Relaxed surfaces of WCo2N3 (Imm2)

Miller indices refer to the conventional cell with roughly a = 3.0 Å, b = 9.2 Å, c = 4.3 Å. A slab's termination, or an adsorbate's site, needn't be the most stable one. Unless it was free, the lattice is the bulk crystal's, which may come from another functional.

A (101) slab (20 Co, 30 N and 10 W atoms), relaxed in r2SCAN with the first 12 atoms held:
60
Lattice="5.5325 0 0 0 9.3362 0 0 0 25.9973" pbc="T T F"
Co 2.52 1.573 12.63
Co 5.286 3.095 12.63
Co 5.286 6.241 12.63
Co 2.52 7.763 12.63
W 5.35 0 12.677
W 2.584 4.668 12.677
N 0.7 1.508 13.317
N 3.466 3.16 13.317
N 3.466 6.177 13.317
N 0.7 7.828 13.317
N 3.535 0 13.367
N 0.769 4.668 13.367
W 3.411 0 7.838
N 4.633 1.396 7.846
Co 0.884 1.758 7.805
Co 3.651 2.91 7.805
N 1.867 3.272 7.846
W 0.645 4.668 7.838
N 1.867 6.064 7.846
Co 3.651 6.427 7.805
Co 0.884 7.578 7.805
N 4.633 7.94 7.846
N 1.443 0 7.964
N 4.209 4.668 7.964
W 1.796 0 10.022
Co 4.337 1.52 9.959
Co 1.571 3.148 9.959
W 4.562 4.668 10.022
Co 1.571 6.189 9.959
Co 4.337 7.816 9.959
N 5.434 0 10.738
N 2.516 1.574 10.729
N 5.283 3.094 10.729
N 2.667 4.668 10.738
N 5.283 6.242 10.729
N 2.516 7.762 10.729
W 3.463 0 15.322
Co 0.651 1.539 15.29
Co 3.417 3.129 15.29
W 0.697 4.668 15.322
Co 3.417 6.208 15.29
Co 0.651 7.797 15.29
N 4.345 1.514 15.932
N 1.578 3.154 15.932
N 1.578 6.182 15.932
N 4.345 7.823 15.932
N 1.664 0 16.009
N 4.43 4.668 16.009
W 1.636 0 18.012
Co 4.331 1.492 17.973
Co 1.564 3.176 17.973
W 4.402 4.668 18.012
Co 1.564 6.16 17.973
Co 4.331 7.845 17.973
N 5.381 0 18.429
N 2.615 4.668 18.429
N 2.483 1.58 18.457
N 5.249 3.088 18.457
N 5.249 6.248 18.457
N 2.483 7.756 18.457
